Relaxed structures from a DFT study of CHF3 adsorbed on α-quartz SiO2(0001) with 9.7 geminal silanols per nm²

They can include metastable forms and reference structures, such as a clean host or a free molecule. Learned potentials proposed many of the starting structures, and made any amorphous part.

A slab (CF3H29O84Si35), relaxed in r2SCAN+rVV10 with the first 56 atoms held:
152
Lattice="12.8783 0 0 -6.4392 11.153 0 0 0 26" pbc="T T F"
O 4.898 0.035 5
H 0.004 0.703 5.009
O 0.299 1.628 5
H 8.283 2.296 5.009
O 8.578 3.221 5
H 3.683 3.89 5.009
O 3.978 4.815 5
H -0.916 5.483 5.009
O -0.621 6.408 5
H 7.363 7.076 5.009
O 7.658 8.001 5
H 2.764 8.669 5.009
O 3.058 9.595 5
H -1.836 10.263 5.009
H 6.634 0.006 5.192
H 2.035 1.599 5.192
H 10.314 3.192 5.192
H 5.714 4.786 5.192
H 1.115 6.379 5.192
H -3.485 7.972 5.192
H 4.794 9.565 5.192
O 7.541 0.274 5.441
O 2.942 1.867 5.441
O -1.658 3.46 5.441
O 6.621 5.053 5.441
O 2.022 6.647 5.441
O -2.578 8.24 5.441
O 5.701 9.833 5.441
Si 4.106 0.968 6.098
Si -0.493 2.562 6.098
Si 7.786 4.155 6.098
Si 3.187 5.748 6.098
Si -1.413 7.341 6.098
Si 6.866 8.935 6.098
Si 2.267 10.528 6.098
O 9.677 0.513 6.697
O 5.077 2.107 6.697
O 0.478 3.7 6.697
O 8.757 5.293 6.697
O 4.157 6.887 6.697
O -0.442 8.48 6.697
O -5.042 10.073 6.697
O -0.869 1.538 7.291
O 7.41 3.131 7.291
O 2.81 4.724 7.291
O -1.789 6.317 7.291
O 6.49 7.911 7.291
O 1.891 9.504 7.291
O -2.709 11.097 7.291
Si 10.744 0.739 7.89
Si 6.144 2.333 7.89
Si 1.545 3.926 7.89
Si -3.054 5.519 7.89
Si 5.224 7.113 7.89
Si 0.625 8.706 7.89
Si -3.974 10.299 7.89
O 6.616 0.913 8.486
O 2.017 2.506 8.485
O 10.301 4.099 8.481
O 5.697 5.694 8.485
O 1.098 7.286 8.483
O -3.504 8.878 8.485
O 4.778 10.473 8.488
O 10.066 1.575 9.095
O 5.468 3.169 9.096
O 0.865 4.76 9.094
O 9.146 6.352 9.097
O 4.544 7.949 9.095
O -0.052 9.54 9.096
O -4.655 11.133 9.094
Si 1.744 1.474 9.697
Si 10.029 3.071 9.697
Si 5.429 4.663 9.7
Si 0.825 6.254 9.696
Si -3.774 7.847 9.7
Si 4.507 9.442 9.702
Si -0.093 11.035 9.7
O 4.892 0.087 10.373
O 0.291 1.682 10.372
O 8.577 3.286 10.37
O 3.976 4.871 10.375
O -0.629 6.463 10.368
O 7.653 8.052 10.376
O 3.057 9.655 10.38
O 7.487 0.12 10.821
O 2.885 1.708 10.818
O -1.708 3.308 10.817
O 6.571 4.904 10.819
O 1.965 6.489 10.818
O -2.632 8.086 10.819
O 5.65 9.674 10.822
Si 4.182 1.026 11.482
Si -0.412 2.624 11.483
Si 7.868 4.217 11.486
Si 3.266 5.813 11.482
Si -1.332 7.404 11.48
Si 6.946 8.99 11.489
Si 2.347 10.595 11.489
O 9.85 0.539 11.999
O 5.248 2.123 11.989
O 0.664 3.716 11.985
O 8.932 5.307 12.01
O 4.33 6.914 11.984
O -0.26 8.498 11.982
O -4.862 10.083 11.995
O 3.737 0.198 12.797
O -0.86 1.796 12.797
O 7.41 3.369 12.78
O 2.821 4.984 12.797
O -1.776 6.573 12.793
O 6.497 8.159 12.801
O 1.895 9.762 12.799
Si 10.769 0.893 13.288
Si 6.167 2.47 13.279
Si 1.571 4.075 13.28
Si -3.02 5.668 13.293
Si 5.241 7.261 13.281
Si 0.646 8.854 13.279
Si -3.951 10.446 13.287
O 6.892 1.222 14.005
O 2.319 2.827 13.99
O -2.269 4.421 13.996
O 5.957 5.997 13.993
O 1.386 7.603 13.991
O -3.208 9.203 14.005
O 5.074 10.792 13.99
H 5.54 5.124 14.131
H 6.487 0.348 14.176
H 1.91 1.958 14.178
H 4.273 3.173 14.244
H 10.191 3.565 14.217
H 0.976 6.736 14.18
H -3.609 8.329 14.191
H 4.663 9.926 14.183
H 0.612 0.004 14.285
O 1.566 0.199 14.29
H 8.907 1.608 14.322
O 9.862 1.792 14.308
O 5.229 3.361 14.293
H -0.309 4.771 14.283
O 0.646 4.968 14.29
O 8.957 6.585 14.304
H 3.368 7.969 14.286
O 4.322 8.164 14.29
H -1.236 9.551 14.28
O -0.282 9.749 14.286
H 8.015 6.358 14.37
F 7.932 3.848 15.585
H 6.209 3.885 16.604
C 7.255 4.174 16.707
F 7.378 5.493 16.887
F 7.835 3.549 17.733

A slab (CF3H29O84Si35), relaxed in r2SCAN+rVV10 with the first 56 atoms held:
152
Lattice="12.8783 0 0 -6.4392 11.153 0 0 0 26" pbc="T T F"
O 4.898 0.035 5
H 0.004 0.703 5.009
O 0.299 1.628 5
H 8.283 2.296 5.009
O 8.578 3.221 5
H 3.683 3.89 5.009
O 3.978 4.815 5
H -0.916 5.483 5.009
O -0.621 6.408 5
H 7.363 7.076 5.009
O 7.658 8.001 5
H 2.764 8.669 5.009
O 3.058 9.595 5
H -1.836 10.263 5.009
H 6.634 0.006 5.192
H 2.035 1.599 5.192
H 10.314 3.192 5.192
H 5.714 4.786 5.192
H 1.115 6.379 5.192
H -3.485 7.972 5.192
H 4.794 9.565 5.192
O 7.541 0.274 5.441
O 2.942 1.867 5.441
O -1.658 3.46 5.441
O 6.621 5.053 5.441
O 2.022 6.647 5.441
O -2.578 8.24 5.441
O 5.701 9.833 5.441
Si 4.106 0.968 6.098
Si -0.493 2.562 6.098
Si 7.786 4.155 6.098
Si 3.187 5.748 6.098
Si -1.413 7.341 6.098
Si 6.866 8.935 6.098
Si 2.267 10.528 6.098
O 9.677 0.513 6.697
O 5.077 2.107 6.697
O 0.478 3.7 6.697
O 8.757 5.293 6.697
O 4.157 6.887 6.697
O -0.442 8.48 6.697
O -5.042 10.073 6.697
O -0.869 1.538 7.291
O 7.41 3.131 7.291
O 2.81 4.724 7.291
O -1.789 6.317 7.291
O 6.49 7.911 7.291
O 1.891 9.504 7.291
O -2.709 11.097 7.291
Si 10.744 0.739 7.89
Si 6.144 2.333 7.89
Si 1.545 3.926 7.89
Si -3.054 5.519 7.89
Si 5.224 7.113 7.89
Si 0.625 8.706 7.89
Si -3.974 10.299 7.89
O 6.617 0.913 8.486
O 2.022 2.506 8.482
O 10.297 4.099 8.485
O 5.696 5.693 8.486
O 1.097 7.286 8.485
O -3.503 8.879 8.484
O 4.777 10.473 8.486
O 10.066 1.574 9.096
O 5.465 3.167 9.095
O 0.867 4.76 9.096
O 9.145 6.354 9.095
O 4.547 7.948 9.096
O -0.055 9.54 9.095
O -4.651 11.134 9.096
Si 1.75 1.477 9.697
Si 10.028 3.069 9.7
Si 5.426 4.661 9.699
Si 0.827 6.254 9.699
Si -3.772 7.849 9.699
Si 4.507 9.442 9.7
Si -0.095 11.034 9.698
O 4.892 0.09 10.372
O 0.298 1.691 10.368
O 8.576 3.277 10.377
O 3.973 4.867 10.375
O -0.626 6.462 10.374
O 7.656 8.06 10.378
O 3.054 9.648 10.376
O 7.485 0.115 10.82
O 2.891 1.714 10.818
O -1.707 3.309 10.818
O 6.568 4.898 10.818
O 1.969 6.492 10.818
O -2.628 8.087 10.816
O 5.648 9.679 10.822
Si 4.188 1.031 11.484
Si -0.411 2.623 11.484
Si 7.868 4.22 11.484
Si 3.266 5.809 11.484
Si -1.332 7.404 11.484
Si 6.947 9 11.488
Si 2.343 10.585 11.486
O 9.848 0.529 11.995
O 5.261 2.124 11.986
O 0.654 3.713 12.005
O 8.934 5.318 11.988
O 4.338 6.903 11.986
O -0.261 8.499 11.988
O -4.867 10.097 11.997
O 3.741 0.201 12.797
O -0.865 1.774 12.78
O 7.419 3.392 12.799
O 2.816 4.983 12.798
O -1.782 6.578 12.797
O 6.496 8.169 12.8
O 1.897 9.756 12.8
Si 10.765 0.883 13.284
Si 6.169 2.484 13.281
Si 1.572 4.074 13.294
Si -3.029 5.67 13.281
Si 5.246 7.261 13.281
Si 0.646 8.852 13.284
Si -3.947 10.45 13.287
O 6.914 1.235 13.992
O 2.326 2.828 13.996
O -2.284 4.416 13.98
O 5.983 6.013 13.998
O 1.385 7.604 13.999
O -3.202 9.196 13.988
O 5.048 10.792 14.025
H 6.505 0.366 14.179
H 1.908 1.973 14.221
H 10.177 3.562 14.2
H 5.575 5.144 14.183
H 0.979 6.733 14.187
H -3.613 8.33 14.184
H 4.649 9.91 14.171
H 0.625 0.017 14.304
O 1.581 0.191 14.308
H 8.879 1.596 14.258
O 9.836 1.773 14.303
H 4.289 3.182 14.283
O 5.243 3.379 14.289
H -0.29 4.758 14.336
O 0.657 4.979 14.303
H 7.973 6.368 14.289
O 8.927 6.562 14.295
H 3.364 7.963 14.277
O 4.318 8.163 14.284
H -1.23 9.56 14.285
O -0.276 9.755 14.29
F -0.36 2.192 15.612
H 11.056 1.284 16.638
C -1.117 2.11 16.727
F -1.757 3.273 16.872
F -0.298 1.941 17.767

A slab (CF3H29O84Si35), relaxed in r2SCAN+rVV10 with the first 56 atoms held:
152
Lattice="12.8783 0 0 -6.4392 11.153 0 0 0 26" pbc="T T F"
O 4.898 0.035 5
H 0.004 0.703 5.009
O 0.299 1.628 5
H 8.283 2.296 5.009
O 8.578 3.221 5
H 3.683 3.89 5.009
O 3.978 4.815 5
H -0.916 5.483 5.009
O -0.621 6.408 5
H 7.363 7.076 5.009
O 7.658 8.001 5
H 2.764 8.669 5.009
O 3.058 9.595 5
H -1.836 10.263 5.009
H 6.634 0.006 5.192
H 2.035 1.599 5.192
H 10.314 3.192 5.192
H 5.714 4.786 5.192
H 1.115 6.379 5.192
H -3.485 7.972 5.192
H 4.794 9.565 5.192
O 7.541 0.274 5.441
O 2.942 1.867 5.441
O -1.658 3.46 5.441
O 6.621 5.053 5.441
O 2.022 6.647 5.441
O -2.578 8.24 5.441
O 5.701 9.833 5.441
Si 4.106 0.968 6.098
Si -0.493 2.562 6.098
Si 7.786 4.155 6.098
Si 3.187 5.748 6.098
Si -1.413 7.341 6.098
Si 6.866 8.935 6.098
Si 2.267 10.528 6.098
O 9.677 0.513 6.697
O 5.077 2.107 6.697
O 0.478 3.7 6.697
O 8.757 5.293 6.697
O 4.157 6.887 6.697
O -0.442 8.48 6.697
O -5.042 10.073 6.697
O -0.869 1.538 7.291
O 7.41 3.131 7.291
O 2.81 4.724 7.291
O -1.789 6.317 7.291
O 6.49 7.911 7.291
O 1.891 9.504 7.291
O -2.709 11.097 7.291
Si 10.744 0.739 7.89
Si 6.144 2.333 7.89
Si 1.545 3.926 7.89
Si -3.054 5.519 7.89
Si 5.224 7.113 7.89
Si 0.625 8.706 7.89
Si -3.974 10.299 7.89
O 6.619 0.913 8.484
O 2.02 2.506 8.483
O 10.296 4.099 8.485
O 5.696 5.693 8.485
O 1.096 7.286 8.485
O -3.502 8.879 8.486
O 4.777 10.473 8.487
O 10.067 1.574 9.096
O 5.466 3.167 9.095
O 0.867 4.76 9.096
O 9.144 6.355 9.095
O 4.548 7.948 9.096
O -0.055 9.54 9.094
O -4.652 11.134 9.095
Si 1.748 1.476 9.697
Si 10.028 3.069 9.7
Si 5.426 4.661 9.699
Si 0.827 6.254 9.699
Si -3.772 7.848 9.7
Si 4.507 9.441 9.701
Si -0.095 11.035 9.696
O 4.891 0.093 10.366
O 0.295 1.688 10.37
O 8.575 3.275 10.377
O 3.974 4.868 10.375
O -0.625 6.461 10.376
O 7.656 8.061 10.38
O 3.053 9.646 10.374
O 7.484 0.114 10.819
O 2.888 1.713 10.819
O -1.708 3.309 10.818
O 6.57 4.899 10.817
O 1.97 6.492 10.817
O -2.629 8.083 10.819
O 5.648 9.68 10.822
Si 4.188 1.032 11.48
Si -0.413 2.621 11.485
Si 7.868 4.218 11.485
Si 3.266 5.809 11.484
Si -1.332 7.401 11.486
Si 6.947 9.001 11.49
Si 2.342 10.584 11.484
O 9.848 0.526 11.99
O 5.26 2.127 11.982
O 0.656 3.71 12.004
O 8.937 5.312 11.99
O 4.337 6.904 11.986
O -0.263 8.496 11.99
O -4.866 10.098 12
O 3.748 0.197 12.791
O -0.87 1.778 12.783
O 7.417 3.391 12.799
O 2.816 4.983 12.798
O -1.78 6.572 12.799
O 6.494 8.171 12.801
O 1.897 9.756 12.799
Si 10.758 0.886 13.282
Si 6.165 2.485 13.279
Si 1.573 4.072 13.293
Si -3.03 5.667 13.285
Si 5.244 7.264 13.282
Si 0.646 8.852 13.285
Si -3.94 10.448 13.285
O 6.91 1.234 13.988
O 2.328 2.827 13.996
O -2.294 4.416 13.999
O 5.981 6.015 13.998
O 1.386 7.603 13.999
O -3.198 9.191 13.983
O 5.033 10.8 14.037
H 6.502 0.365 14.177
H 8.863 1.602 14.238
H 1.914 1.97 14.219
H 10.174 3.549 14.182
H 5.572 5.146 14.184
H 0.98 6.733 14.188
H -3.61 8.327 14.18
H 4.638 9.915 14.178
O 1.603 0.199 14.309
O 9.821 1.781 14.29
H 4.285 3.18 14.283
O 5.239 3.378 14.288
H -0.292 4.756 14.33
O 0.656 4.975 14.302
H 7.971 6.372 14.288
O 8.925 6.566 14.293
H 3.362 7.962 14.278
O 4.315 8.165 14.283
H -1.229 9.559 14.287
O -0.275 9.755 14.292
H 0.653 0.005 14.355
F -0.398 2.133 15.678
H 10.962 1.142 16.529
C 11.986 1.453 16.735
F -0.1 0.397 16.948
F -0.832 2.252 17.801

A slab (CF3H29O84Si35), relaxed in r2SCAN+rVV10 with the first 56 atoms held:
152
Lattice="12.8783 0 0 -6.4392 11.153 0 0 0 26" pbc="T T F"
O 4.898 0.035 5
H 0.004 0.703 5.009
O 0.299 1.628 5
H 8.283 2.296 5.009
O 8.578 3.221 5
H 3.683 3.89 5.009
O 3.978 4.815 5
H -0.916 5.483 5.009
O -0.621 6.408 5
H 7.363 7.076 5.009
O 7.658 8.001 5
H 2.764 8.669 5.009
O 3.058 9.595 5
H -1.836 10.263 5.009
H 6.634 0.006 5.192
H 2.035 1.599 5.192
H 10.314 3.192 5.192
H 5.714 4.786 5.192
H 1.115 6.379 5.192
H -3.485 7.972 5.192
H 4.794 9.565 5.192
O 7.541 0.274 5.441
O 2.942 1.867 5.441
O -1.658 3.46 5.441
O 6.621 5.053 5.441
O 2.022 6.647 5.441
O -2.578 8.24 5.441
O 5.701 9.833 5.441
Si 4.106 0.968 6.098
Si -0.493 2.562 6.098
Si 7.786 4.155 6.098
Si 3.187 5.748 6.098
Si -1.413 7.341 6.098
Si 6.866 8.935 6.098
Si 2.267 10.528 6.098
O 9.677 0.513 6.697
O 5.077 2.107 6.697
O 0.478 3.7 6.697
O 8.757 5.293 6.697
O 4.157 6.887 6.697
O -0.442 8.48 6.697
O -5.042 10.073 6.697
O -0.869 1.538 7.291
O 7.41 3.131 7.291
O 2.81 4.724 7.291
O -1.789 6.317 7.291
O 6.49 7.911 7.291
O 1.891 9.504 7.291
O -2.709 11.097 7.291
Si 10.744 0.739 7.89
Si 6.144 2.333 7.89
Si 1.545 3.926 7.89
Si -3.054 5.519 7.89
Si 5.224 7.113 7.89
Si 0.625 8.706 7.89
Si -3.974 10.299 7.89
O 6.614 0.912 8.485
O 2.018 2.507 8.488
O 10.296 4.099 8.486
O 5.696 5.693 8.485
O 1.102 7.286 8.482
O -3.501 8.88 8.485
O 4.779 10.472 8.483
O 10.066 1.573 9.096
O 5.464 3.167 9.095
O 0.867 4.763 9.095
O 9.148 6.355 9.096
O 4.544 7.947 9.095
O -0.053 9.539 9.097
O -4.654 11.135 9.094
Si 1.748 1.475 9.702
Si 10.026 3.068 9.7
Si 5.423 4.661 9.697
Si 0.83 6.258 9.697
Si -3.77 7.849 9.7
Si 4.505 9.441 9.696
Si -0.094 11.034 9.7
O 4.893 0.086 10.377
O 0.297 1.688 10.38
O 8.572 3.273 10.373
O 3.971 4.869 10.372
O -0.622 6.473 10.37
O 7.655 8.057 10.375
O 3.051 9.651 10.367
O 7.487 0.12 10.819
O 2.89 1.707 10.822
O -1.711 3.306 10.82
O 6.565 4.895 10.818
O 1.972 6.495 10.817
O -2.628 8.09 10.819
O 5.645 9.676 10.818
Si 4.187 1.023 11.49
Si -0.413 2.628 11.489
Si 7.862 4.212 11.482
Si 3.268 5.811 11.484
Si -1.332 7.404 11.486
Si 6.946 8.999 11.482
Si 2.348 10.591 11.48
O 9.858 0.533 11.982
O 5.257 2.117 11.996
O 0.652 3.726 11.999
O 8.928 5.309 11.989
O 4.343 6.903 11.985
O -0.267 8.494 12.011
O -4.868 10.099 11.984
O 3.737 0.192 12.801
O -0.865 1.797 12.801
O 7.416 3.385 12.797
O 2.82 4.983 12.797
O -1.789 6.556 12.781
O 6.501 8.17 12.797
O 1.904 9.76 12.792
Si 10.764 0.888 13.28
Si 6.168 2.48 13.287
Si 1.571 4.08 13.288
Si -3.033 5.657 13.279
Si 5.251 7.262 13.28
Si 0.66 8.855 13.292
Si -3.959 10.448 13.282
O 6.912 1.237 14.005
O 2.315 2.826 13.99
O -2.306 4.41 14.006
O 5.998 6.013 13.99
O 1.411 7.607 13.995
O -3.244 9.185 13.998
O 5.065 10.791 13.991
H -3.66 8.311 14.134
H 6.512 0.363 14.192
H 1.904 1.959 14.182
H 10.166 3.536 14.178
H 5.59 5.144 14.178
H 7.951 6.359 14.244
H 0.993 6.752 14.217
H 4.655 9.923 14.181
H 0.607 0.006 14.284
O 1.561 0.2 14.288
H 8.881 1.584 14.28
O 9.835 1.782 14.287
H 4.292 3.19 14.285
O 5.246 3.385 14.291
H -0.292 4.795 14.321
O 0.663 4.978 14.308
O 8.907 6.547 14.293
H 3.372 7.958 14.284
O 4.326 8.155 14.291
O -0.24 9.773 14.304
H -1.182 9.544 14.371
F -1.265 7.046 15.58
H -2.986 7.068 16.602
C -1.941 7.36 16.706
F -1.823 8.678 16.897
F -1.357 6.728 17.725
